Relaxed point defects in AgPN2 (I-42d)

Each is one defect in a periodic cell, named by the atoms that it adds and removes. Nearby atoms may have rearranged, and its site needn't be the most stable one. Unless it was free, the lattice is the bulk crystal's, which may come from another functional.

One N vacancy (Ag16N31P16, charge +1), loosely relaxed in r2SCAN:
63
Lattice="-9.7367 0 0 0 -9.7367 0 -4.8684 -4.8684 7.4466" pbc="T T T"
Ag -4.881 -9.741 0.009
P -2.439 -7.306 0.009
Ag -0.02 -4.865 0.001
P -2.442 -2.429 0.003
Ag -9.633 -9.682 0.054
N -3.04 -8.515 0.936
N -6.709 -6.075 0.922
N -1.856 -6.088 0.929
N -7.898 -3.647 0.937
N -3.029 -3.647 0.937
N -6.705 -1.222 0.929
N -1.854 -1.208 0.925
Ag -9.642 -7.358 1.804
Ag -4.894 -7.293 1.847
P -7.292 -9.782 1.904
P -2.438 -9.73 1.853
P -7.309 -4.859 1.867
P -2.442 -4.873 1.861
Ag -9.766 -2.44 1.852
Ag -4.868 -2.43 1.871
N -10.922 -9.13 2.747
N -8.519 -10.356 2.82
N -3.639 -10.309 2.815
N -6.091 -9.129 2.802
N -8.53 -5.495 2.775
N -3.655 -5.459 2.8
N -10.955 -4.291 2.784
N -6.087 -4.281 2.785
P -9.753 -9.735 3.739
P -4.858 -9.726 3.739
Ag -7.303 -7.309 3.677
Ag -2.444 -7.306 3.716
P -9.752 -4.888 3.716
P -4.871 -4.872 3.724
Ag -2.442 -2.451 3.711
Ag -7.302 -2.464 3.752
N -10.338 -6.099 4.647
N -9.153 -3.671 4.64
N -10.341 -10.956 4.651
N -5.474 -10.945 4.659
N -9.156 -8.524 4.657
N -4.289 -8.5 4.667
N -5.47 -6.071 4.668
N -4.29 -3.647 4.65
P -9.729 -12.18 5.567
P -4.889 -12.175 5.571
Ag -12.171 -9.703 5.555
Ag -7.314 -9.722 5.589
P -9.74 -7.301 5.586
P -4.886 -7.284 5.594
Ag -12.171 -4.856 5.634
Ag -7.318 -4.868 5.585
N -10.957 -12.767 6.5
N -13.408 -11.558 6.493
N -8.51 -11.6 6.495
N -10.957 -7.897 6.523
N -6.089 -7.883 6.526
N -13.397 -6.683 6.532
N -8.526 -6.716 6.512
N -6.06 -12.783 6.559
P -12.162 -12.123 7.398
Ag -9.717 -9.741 7.443
P -12.175 -7.312 7.44

One N vacancy (Ag16N31P16, charge -1), relaxed in r2SCAN:
63
Lattice="-9.7367 0 0 0 -9.7367 0 -4.8684 -4.8684 7.4466" pbc="T T T"
P -2.394 -7.305 0.002
Ag -4.823 -4.878 0.012
P -7.317 -2.468 0.014
Ag -4.954 -9.736 0.062
Ag -9.428 -9.612 0.138
N -6.697 -5.933 0.824
N -2.967 -8.514 0.938
N -1.832 -6.084 0.944
N -7.982 -3.649 0.933
N -3.007 -3.649 0.932
N -1.837 -1.212 0.91
N -6.696 -1.37 1.035
Ag -9.458 -7.411 1.733
Ag -4.963 -7.314 1.789
P -7.316 -4.834 1.846
Ag -4.825 -2.428 1.849
P -7.466 -9.879 1.886
P -2.397 -9.733 1.861
P -2.436 -4.878 1.867
Ag -9.784 -2.412 1.877
N -6.151 -9.151 2.722
N -3.638 -10.279 2.79
N -10.873 -9.19 2.772
N -8.514 -5.474 2.802
N -3.67 -5.458 2.786
N -10.96 -4.301 2.806
N -6.102 -4.272 2.79
N -8.466 -10.533 3.063
Ag -7.297 -7.345 3.634
P -4.911 -9.702 3.666
Ag -2.43 -7.322 3.677
P -9.752 -4.901 3.738
P -4.879 -4.847 3.717
Ag -2.427 -2.432 3.704
P -9.727 -9.816 3.799
Ag -7.299 -2.588 3.801
N -5.512 -10.929 4.575
N -4.345 -8.456 4.585
N -10.344 -6.135 4.632
N -4.285 -3.618 4.619
N -10.378 -10.976 4.74
N -9.156 -8.552 4.685
N -5.476 -6.032 4.679
N -9.211 -3.71 4.718
P -4.857 -12.094 5.511
Ag -12.177 -9.589 5.502
P -9.776 -12.204 5.643
Ag -7.302 -9.737 5.601
P -9.751 -7.325 5.589
P -4.886 -7.266 5.571
Ag -7.302 -4.851 5.626
Ag -12.164 -4.818 5.667
N -13.332 -11.382 6.251
N -5.998 -12.725 6.542
N -8.498 -11.631 6.517
N -10.975 -7.9 6.513
N -6.094 -7.869 6.5
N -13.385 -6.696 6.506
N -8.543 -6.715 6.522
N -11.006 -12.752 6.59
P -12.327 -12.037 7.424
Ag -4.906 -9.756 7.426
P -7.305 -7.29 7.439

One N vacancy (Ag16N31P16, charge -3), loosely relaxed in r2SCAN:
63
Lattice="-9.7367 0 0 0 -9.7367 0 -4.8684 -4.8684 7.4466" pbc="T T T"
P -7.453 -7.237 0.037
P -7.308 -2.456 0.011
P -2.447 -2.425 0.004
Ag -4.922 -9.722 0.051
Ag -9.505 -9.634 0.155
N -6.703 -5.948 0.837
N -2.928 -8.515 0.936
N -1.888 -6.047 0.896
N -7.962 -3.649 0.923
N -3.024 -3.645 0.94
N -1.879 -1.242 0.946
N -6.684 -1.369 1.027
Ag -9.523 -7.395 1.72
P -7.429 -9.813 1.826
Ag -4.938 -7.323 1.799
P -7.314 -4.839 1.846
P -2.397 -9.741 1.873
P -2.447 -4.876 1.859
Ag -9.757 -2.39 1.875
Ag -4.826 -2.424 1.854
N -6.118 -9.151 2.736
N -3.656 -10.27 2.778
N -8.506 -5.43 2.808
N -3.669 -5.449 2.792
N -10.962 -4.31 2.792
N -6.095 -4.275 2.783
N -10.942 -9.245 2.859
N -8.447 -10.473 3.035
Ag -7.334 -7.351 3.622
Ag -12.16 -12.159 3.719
P -4.898 -9.69 3.671
Ag -2.4 -7.317 3.651
P -9.746 -4.892 3.727
P -4.884 -4.851 3.715
P -9.727 -9.817 3.791
Ag -7.293 -2.542 3.771
N -5.48 -10.914 4.577
N -4.331 -8.467 4.615
N -10.325 -6.119 4.642
N -4.306 -3.621 4.611
N -10.358 -10.994 4.733
N -9.172 -8.562 4.698
N -5.468 -6.052 4.664
N -9.199 -3.699 4.692
P -4.858 -12.094 5.515
Ag -12.167 -9.624 5.531
P -9.775 -12.223 5.637
Ag -7.295 -9.739 5.583
P -9.747 -7.322 5.584
P -4.881 -7.272 5.578
Ag -7.284 -4.841 5.642
Ag -12.193 -4.811 5.685
N -13.311 -11.442 6.258
N -6.069 -12.667 6.457
N -8.531 -11.641 6.527
N -10.973 -7.891 6.505
N -6.09 -7.862 6.52
N -13.38 -6.707 6.502
N -8.536 -6.728 6.514
N -10.993 -12.765 6.573
P -7.27 -12.16 7.432
Ag -9.702 -9.763 7.432
Ag -4.874 -9.789 7.426

One N vacancy (Ag16N31P16, charge -2, atomic moments summing to 0.6 μB), relaxed in r2SCAN:
63
Lattice="-9.7367 0 0 0 -9.7367 0 -4.8684 -4.8684 7.4466" pbc="T T T"
P -7.313 -2.456 0.011
Ag -4.941 -9.723 0.053
Ag -9.457 -9.618 0.141
N -6.704 -5.938 0.826
N -2.949 -8.51 0.932
N -1.86 -6.062 0.915
N -7.974 -3.645 0.924
N -3.017 -3.643 0.933
N -1.857 -1.221 0.925
N -6.69 -1.367 1.032
Ag -9.49 -7.396 1.724
Ag -4.954 -7.313 1.789
P -7.317 -4.833 1.841
Ag -4.823 -2.421 1.848
P -7.447 -9.844 1.858
P -2.397 -9.731 1.863
P -2.443 -4.873 1.858
Ag -9.771 -2.397 1.874
N -6.133 -9.147 2.724
N -3.644 -10.267 2.784
N -10.902 -9.208 2.806
N -8.512 -5.447 2.801
N -3.671 -5.45 2.784
N -10.963 -4.302 2.795
N -6.099 -4.271 2.781
N -8.455 -10.5 3.049
Ag -7.315 -7.343 3.627
P -4.905 -9.69 3.666
Ag -2.418 -7.316 3.661
P -9.75 -4.892 3.728
P -4.882 -4.845 3.711
Ag -2.426 -2.424 3.705
P -9.728 -9.812 3.792
Ag -7.296 -2.565 3.782
N -5.499 -10.916 4.572
N -4.341 -8.456 4.599
N -10.335 -6.124 4.632
N -4.295 -3.615 4.609
N -10.37 -10.981 4.731
N -9.165 -8.553 4.69
N -5.472 -6.035 4.669
N -9.208 -3.7 4.7
P -4.859 -12.089 5.507
Ag -12.169 -9.597 5.513
P -9.777 -12.208 5.635
Ag -7.299 -9.732 5.589
P -9.749 -7.318 5.584
P -4.886 -7.263 5.572
Ag -7.296 -4.841 5.631
Ag -12.174 -4.812 5.668
N -13.321 -11.404 6.244
N -6.029 -12.695 6.499
N -8.512 -11.632 6.514
N -10.976 -7.889 6.506
N -6.093 -7.86 6.508
N -13.385 -6.693 6.504
N -8.541 -6.717 6.516
N -11.001 -12.751 6.578
P -7.266 -12.164 7.435
P -12.329 -12.065 7.442
Ag -9.698 -9.753 7.441
Ag -4.891 -9.766 7.421
P -7.311 -7.287 7.442

One N vacancy (Ag16N31P16, atomic moments summing to 0.7 μB), relaxed in r2SCAN:
63
Lattice="-9.7367 0 0 0 -9.7367 0 -4.8684 -4.8684 7.4466" pbc="T T T"
Ag -4.925 -9.729 0.037
P -2.408 -7.303 0
Ag -4.84 -4.874 0.004
P -7.321 -2.451 0.005
Ag -9.412 -9.576 0.124
N -2.992 -8.511 0.932
N -1.837 -6.085 0.936
N -6.718 -6.005 0.858
N -7.952 -3.647 0.929
N -3.017 -3.645 0.929
N -1.838 -1.203 0.907
N -6.711 -1.296 0.993
Ag -9.484 -7.404 1.759
Ag -4.93 -7.305 1.806
P -7.321 -4.846 1.845
Ag -4.846 -2.422 1.849
P -7.399 -9.84 1.914
P -2.408 -9.727 1.851
P -2.44 -4.874 1.857
Ag -9.788 -2.417 1.855
N -6.13 -9.138 2.749
N -3.636 -10.283 2.796
N -10.886 -9.161 2.757
N -8.528 -5.486 2.781
N -3.67 -5.456 2.781
N -10.962 -4.296 2.794
N -6.101 -4.277 2.773
N -8.486 -10.475 2.98
P -4.888 -9.705 3.691
Ag -7.292 -7.323 3.672
Ag -2.437 -7.314 3.684
P -9.755 -4.895 3.723
P -4.88 -4.853 3.71
Ag -2.434 -2.435 3.691
P -9.741 -9.78 3.778
Ag -7.304 -2.549 3.781
N -5.505 -10.93 4.595
N -4.325 -8.466 4.614
N -10.344 -6.12 4.634
N -4.29 -3.622 4.617
N -10.37 -10.964 4.705
N -9.159 -8.539 4.677
N -5.476 -6.039 4.671
N -9.188 -3.692 4.68
P -4.877 -12.121 5.52
Ag -12.181 -9.622 5.511
P -9.754 -12.19 5.604
Ag -7.307 -9.727 5.599
P -9.75 -7.311 5.589
P -4.889 -7.264 5.578
Ag -7.307 -4.853 5.612
Ag -12.16 -4.839 5.613
N -13.366 -11.43 6.326
N -10.99 -12.753 6.541
N -6.018 -12.745 6.542
N -8.503 -11.617 6.503
N -10.974 -7.892 6.519
N -6.097 -7.868 6.503
N -13.399 -6.677 6.522
N -8.542 -6.709 6.519
P -12.262 -12.067 7.377
Ag -4.913 -9.74 7.433
P -7.308 -7.286 7.441

One N vacancy (Ag16N31P16, charge +1), loosely relaxed in HSE06:
63
Lattice="-9.7367 0 0 0 -9.7367 0 -4.8684 -4.8684 7.4466" pbc="T T T"
Ag -9.645 -9.69 0.045
Ag -4.876 -9.739 0.005
P -2.439 -7.306 0.007
Ag -0.023 -4.865 0.002
P -2.442 -2.43 0.003
N -3.031 -8.516 0.937
N -6.722 -6.09 0.926
N -1.861 -6.087 0.928
N -7.895 -3.648 0.937
N -3.026 -3.647 0.937
N -6.72 -1.207 0.926
N -1.86 -1.21 0.926
Ag -9.652 -7.35 1.813
P -7.3 -9.764 1.885
P -2.437 -9.732 1.855
Ag -4.887 -7.297 1.851
P -7.309 -4.861 1.865
P -2.442 -4.871 1.86
Ag -9.769 -2.44 1.852
Ag -4.868 -2.432 1.869
N -10.921 -9.137 2.749
N -8.512 -10.34 2.803
N -3.642 -10.305 2.814
N -6.098 -9.143 2.794
N -8.529 -5.489 2.773
N -3.656 -5.453 2.799
N -10.954 -4.297 2.786
N -6.089 -4.29 2.786
P -9.747 -9.733 3.732
P -4.86 -9.729 3.74
Ag -7.302 -7.307 3.687
Ag -2.441 -7.304 3.713
P -9.748 -4.887 3.717
P -4.87 -4.87 3.726
Ag -7.3 -2.466 3.748
Ag -2.441 -2.45 3.708
N -10.332 -10.951 4.649
N -10.331 -6.096 4.649
N -9.158 -3.668 4.64
N -5.466 -10.948 4.662
N -9.158 -8.524 4.654
N -4.293 -8.504 4.665
N -5.462 -6.074 4.667
N -4.292 -3.646 4.653
P -9.728 -12.177 5.565
P -4.882 -12.175 5.577
Ag -12.171 -9.704 5.559
Ag -7.313 -9.722 5.591
P -9.74 -7.302 5.584
P -4.881 -7.286 5.593
Ag -12.172 -4.858 5.622
Ag -7.314 -4.87 5.589
N -10.961 -12.752 6.506
N -13.4 -11.575 6.511
N -8.512 -11.604 6.496
N -10.959 -7.886 6.523
N -6.087 -7.877 6.525
N -13.397 -6.687 6.534
N -8.527 -6.721 6.513
N -6.057 -12.774 6.558
P -12.168 -12.143 7.417
Ag -9.718 -9.738 7.444
P -12.178 -7.311 7.443

One N vacancy (Ag16N31P16, atomic moments summing to 0.7 μB), loosely relaxed in HSE06:
63
Lattice="-9.7367 0 0 0 -9.7367 0 -4.8684 -4.8684 7.4466" pbc="T T T"
Ag -4.923 -9.731 0.037
P -2.408 -7.301 0
Ag -4.845 -4.875 0.002
P -7.322 -2.452 0.001
Ag -9.428 -9.588 0.112
N -2.986 -8.511 0.932
N -1.842 -6.08 0.932
N -6.726 -6.01 0.867
N -7.944 -3.647 0.928
N -3.017 -3.644 0.929
N -1.843 -1.209 0.913
N -6.719 -1.293 0.984
Ag -9.498 -7.396 1.77
Ag -4.927 -7.303 1.806
P -7.322 -4.846 1.849
P -7.387 -9.839 1.917
P -2.409 -9.729 1.851
P -2.439 -4.87 1.857
Ag -9.784 -2.418 1.855
Ag -4.851 -2.421 1.85
N -3.638 -10.278 2.793
N -10.887 -9.165 2.755
N -6.128 -9.131 2.751
N -8.53 -5.482 2.782
N -3.667 -5.45 2.78
N -10.962 -4.296 2.795
N -6.101 -4.281 2.776
N -8.487 -10.463 2.971
P -4.89 -9.705 3.69
Ag -7.293 -7.32 3.68
Ag -2.434 -7.309 3.68
P -9.755 -4.892 3.724
P -4.878 -4.853 3.709
Ag -2.436 -2.433 3.697
P -9.742 -9.779 3.774
Ag -7.302 -2.543 3.776
N -5.497 -10.928 4.6
N -4.327 -8.469 4.614
N -10.338 -6.116 4.636
N -4.296 -3.623 4.621
N -10.362 -10.965 4.701
N -9.164 -8.538 4.674
N -5.47 -6.041 4.668
N -9.189 -3.689 4.68
P -4.878 -12.121 5.524
Ag -12.179 -9.628 5.516
P -9.755 -12.191 5.605
Ag -7.309 -9.729 5.595
P -9.749 -7.311 5.589
P -4.889 -7.266 5.577
Ag -7.303 -4.858 5.618
Ag -12.161 -4.842 5.606
N -13.367 -11.442 6.336
N -10.987 -12.759 6.54
N -6.018 -12.74 6.545
N -8.505 -11.622 6.505
N -10.973 -7.888 6.516
N -6.096 -7.866 6.503
N -13.4 -6.681 6.52
N -8.54 -6.715 6.52
P -12.251 -12.07 7.375
Ag -4.909 -9.739 7.434
P -7.307 -7.289 7.442

One N vacancy (Ag16N31P16, charge -1), loosely relaxed in HSE06:
63
Lattice="-9.7367 0 0 0 -9.7367 0 -4.8684 -4.8684 7.4466" pbc="T T T"
P -2.394 -7.303 0.002
Ag -4.829 -4.879 0.009
P -7.316 -2.466 0.013
Ag -4.953 -9.738 0.063
Ag -9.442 -9.624 0.126
N -6.703 -5.936 0.83
N -2.958 -8.514 0.938
N -1.837 -6.078 0.939
N -7.975 -3.649 0.934
N -3.008 -3.649 0.933
N -1.842 -1.219 0.916
N -6.7 -1.367 1.031
Ag -9.47 -7.402 1.743
Ag -4.963 -7.312 1.788
P -7.316 -4.835 1.848
P -7.46 -9.878 1.891
P -2.397 -9.735 1.861
P -2.435 -4.874 1.866
Ag -9.778 -2.414 1.878
Ag -4.832 -2.428 1.852
N -6.152 -9.145 2.723
N -3.639 -10.274 2.788
N -10.872 -9.196 2.771
N -8.515 -5.47 2.803
N -3.669 -5.451 2.784
N -10.96 -4.302 2.807
N -6.103 -4.276 2.793
N -8.466 -10.529 3.06
Ag -7.297 -7.343 3.647
P -4.914 -9.701 3.662
Ag -2.427 -7.316 3.671
P -9.752 -4.899 3.739
P -4.878 -4.847 3.716
Ag -2.428 -2.429 3.711
P -9.727 -9.817 3.797
Ag -7.298 -2.583 3.8
N -5.506 -10.925 4.577
N -4.346 -8.458 4.585
N -10.338 -6.133 4.634
N -4.292 -3.618 4.62
N -10.372 -10.979 4.738
N -9.163 -8.552 4.685
N -5.469 -6.034 4.677
N -9.21 -3.707 4.718
P -4.858 -12.091 5.512
Ag -12.175 -9.593 5.503
P -9.778 -12.206 5.645
Ag -7.303 -9.741 5.594
P -9.75 -7.324 5.59
P -4.885 -7.268 5.57
Ag -7.298 -4.857 5.633
Ag -12.164 -4.822 5.654
N -13.333 -11.386 6.253
N -5.998 -12.718 6.542
N -8.501 -11.636 6.519
N -10.975 -7.897 6.511
N -6.093 -7.868 6.5
N -13.385 -6.7 6.506
N -8.541 -6.722 6.523
N -11.007 -12.758 6.587
P -12.321 -12.036 7.418
Ag -4.901 -9.754 7.425
P -7.304 -7.294 7.44

One N vacancy (Ag16N31P16, charge -3), loosely relaxed in HSE06:
63
Lattice="-9.7367 0 0 0 -9.7367 0 -4.8684 -4.8684 7.4466" pbc="T T T"
P -7.44 -7.247 0.029
P -7.309 -2.454 0.012
P -2.449 -2.431 0.004
Ag -4.923 -9.724 0.053
Ag -9.514 -9.632 0.154
N -6.71 -5.954 0.84
N -2.919 -8.515 0.935
N -1.901 -6.037 0.888
N -7.958 -3.648 0.924
N -3.029 -3.644 0.941
N -6.69 -1.365 1.026
N -1.89 -1.25 0.951
Ag -9.535 -7.391 1.728
P -7.422 -9.807 1.831
Ag -4.939 -7.322 1.796
P -7.315 -4.84 1.844
P -2.396 -9.742 1.873
P -2.451 -4.871 1.859
Ag -9.754 -2.391 1.876
Ag -4.831 -2.421 1.855
N -6.119 -9.143 2.738
N -3.658 -10.263 2.776
N -8.505 -5.426 2.809
N -3.669 -5.441 2.793
N -10.965 -4.313 2.795
N -6.095 -4.281 2.782
N -10.946 -9.26 2.868
N -8.44 -10.468 3.032
Ag -7.333 -7.348 3.63
Ag -2.397 -7.314 3.645
Ag -12.158 -12.155 3.724
P -4.9 -9.686 3.67
P -9.746 -4.892 3.726
P -4.884 -4.849 3.716
P -9.724 -9.823 3.789
Ag -7.289 -2.543 3.772
N -5.474 -10.91 4.578
N -4.335 -8.464 4.615
N -10.318 -6.12 4.641
N -4.31 -3.619 4.613
N -10.351 -10.997 4.732
N -9.176 -8.566 4.698
N -5.463 -6.048 4.666
N -9.2 -3.701 4.69
P -4.854 -12.089 5.516
Ag -12.165 -9.622 5.528
P -9.775 -12.227 5.635
Ag -7.295 -9.743 5.579
P -9.747 -7.325 5.582
P -4.883 -7.27 5.579
Ag -7.283 -4.845 5.649
Ag -12.19 -4.815 5.674
N -13.303 -11.449 6.261
N -6.069 -12.657 6.451
N -8.531 -11.65 6.528
N -10.974 -7.886 6.505
N -6.091 -7.86 6.518
N -13.381 -6.707 6.503
N -8.537 -6.738 6.514
N -10.99 -12.776 6.568
P -7.267 -12.16 7.432
Ag -9.708 -9.767 7.431
Ag -4.869 -9.789 7.426

One N vacancy (Ag16N31P16, charge -2, atomic moments summing to 0.6 μB), loosely relaxed in HSE06:
63
Lattice="-9.7367 0 0 0 -9.7367 0 -4.8684 -4.8684 7.4466" pbc="T T T"
P -7.313 -2.455 0.01
Ag -4.94 -9.725 0.054
Ag -9.471 -9.623 0.136
N -6.71 -5.944 0.831
N -2.941 -8.51 0.932
N -1.87 -6.052 0.909
N -7.968 -3.644 0.924
N -3.02 -3.642 0.933
N -1.866 -1.229 0.93
N -6.694 -1.364 1.028
Ag -9.504 -7.386 1.734
Ag -4.955 -7.311 1.788
P -7.317 -4.835 1.841
Ag -4.831 -2.42 1.85
P -7.438 -9.839 1.86
P -2.398 -9.733 1.864
P -2.444 -4.868 1.859
Ag -9.766 -2.397 1.874
N -6.132 -9.139 2.727
N -3.648 -10.262 2.781
N -10.908 -9.219 2.813
N -8.511 -5.442 2.804
N -3.671 -5.443 2.784
N -10.965 -4.303 2.797
N -6.1 -4.276 2.782
N -8.451 -10.493 3.043
Ag -7.315 -7.341 3.636
Ag -2.426 -12.156 3.712
P -4.907 -9.688 3.664
Ag -2.414 -7.311 3.655
P -9.75 -4.89 3.728
P -4.883 -4.844 3.711
P -9.726 -9.814 3.789
Ag -7.294 -2.561 3.78
N -5.492 -10.913 4.574
N -4.342 -8.456 4.599
N -10.328 -6.121 4.634
N -4.301 -3.613 4.611
N -10.363 -10.983 4.729
N -9.17 -8.555 4.69
N -5.466 -6.036 4.669
N -9.206 -3.699 4.699
P -4.856 -12.085 5.509
Ag -12.168 -9.601 5.513
P -9.776 -12.21 5.634
Ag -7.299 -9.736 5.583
P -9.75 -7.319 5.583
P -4.885 -7.263 5.572
Ag -7.293 -4.846 5.638
Ag -12.174 -4.815 5.657
N -13.317 -11.412 6.25
N -6.032 -12.686 6.494
N -8.514 -11.637 6.516
N -10.976 -7.885 6.505
N -6.093 -7.858 6.506
N -13.385 -6.695 6.504
N -8.54 -6.725 6.516
N -10.996 -12.761 6.573
P -7.265 -12.162 7.435
P -12.317 -12.075 7.439
Ag -9.705 -9.756 7.439
Ag -4.886 -9.767 7.421
P -7.312 -7.292 7.442

One Ag vacancy (Ag23N48P24), relaxed in r2SCAN:
95
Lattice="4.8684 -4.8684 7.4466 -4.8684 4.8684 7.4466 4.8684 -19.4734 0" pbc="T T T"
N 3.029 -10.953 0.93
N 1.839 -8.521 0.93
Ag 4.879 -17.098 1.794
Ag -0.011 -2.376 1.794
P 2.434 -9.737 1.864
N 6.083 -20.072 2.785
N 3.65 -14.012 2.796
N 1.218 -10.333 2.793
N 3.65 -9.14 2.793
N 1.219 -5.461 2.796
N -1.215 0.598 2.785
Ag 2.439 -17.041 3.729
P 4.866 -14.613 3.722
Ag 2.43 -12.176 3.738
Ag 2.438 -7.298 3.738
P 0.002 -4.861 3.722
Ag 2.43 -2.432 3.729
P 0 0 3.709
N 5.463 -18.259 4.649
N -0.595 -1.215 4.649
N 4.271 -15.823 4.658
N 5.463 -13.39 4.65
N 4.278 -10.951 4.651
N 0.59 -8.522 4.651
N -0.595 -6.083 4.65
N 0.597 -3.65 4.658
Ag 7.307 -19.477 5.58
P 4.868 -17.044 5.584
P 4.866 -12.172 5.582
Ag 2.434 -9.737 5.597
P 0.002 -7.301 5.582
P 0.001 -2.43 5.584
Ag -2.438 0.004 5.58
Ag 2.376 -14.619 5.655
Ag 2.492 -4.855 5.655
N 8.513 -22.499 6.521
N 3.659 -17.638 6.523
N 6.088 -16.447 6.512
N 3.649 -12.767 6.509
N 1.219 -11.575 6.513
N 6.084 -11.578 6.515
N -1.216 -7.896 6.515
N 3.65 -7.899 6.513
N 1.219 -6.707 6.509
N -1.22 -3.026 6.512
N 1.21 -1.835 6.523
N -3.645 3.026 6.521
P 7.311 -21.912 7.44
P 7.304 -17.04 7.447
Ag 4.863 -14.606 7.444
Ag 0.006 -4.868 7.444
P -2.435 -2.434 7.447
Ag 0 0 7.448
P -2.443 2.439 7.44
P 2.428 -12.182 7.452
Ag -0.001 -9.742 7.453
Ag 4.87 -9.731 7.453
P 2.44 -7.291 7.452
N 7.896 -20.691 8.382
N 6.71 -18.254 8.382
N 3.032 -15.825 8.378
N 1.843 -13.384 8.372
N 3.033 -10.951 8.371
N 1.836 -8.523 8.371
N 3.025 -6.089 8.372
N 1.836 -3.648 8.378
N -1.842 -1.219 8.382
N -3.027 1.218 8.382
P 7.302 -19.476 9.312
Ag 4.861 -17.038 9.307
P 2.415 -14.599 9.287
Ag 4.862 -12.175 9.314
P 2.434 -9.737 9.304
Ag 0.006 -7.298 9.314
P 2.453 -4.874 9.287
Ag 0.008 -2.435 9.307
P -2.433 0.003 9.312
N 6.083 -20.066 10.244
N 3.645 -14.019 10.236
N 1.215 -10.336 10.234
N 3.653 -9.138 10.234
N 1.224 -5.454 10.236
N -1.215 0.593 10.244
P 4.86 -14.614 11.169
Ag 2.433 -12.174 11.157
Ag 2.436 -7.3 11.157
P 0.008 -4.86 11.169
P 0 0 11.183
N 5.465 -18.259 12.108
N 4.277 -15.832 12.103
N 0.592 -3.642 12.103
N -0.597 -1.215 12.108
Ag 2.434 -9.737 13.028
P 4.859 -17.059 13.053
P 0.009 -2.415 13.053
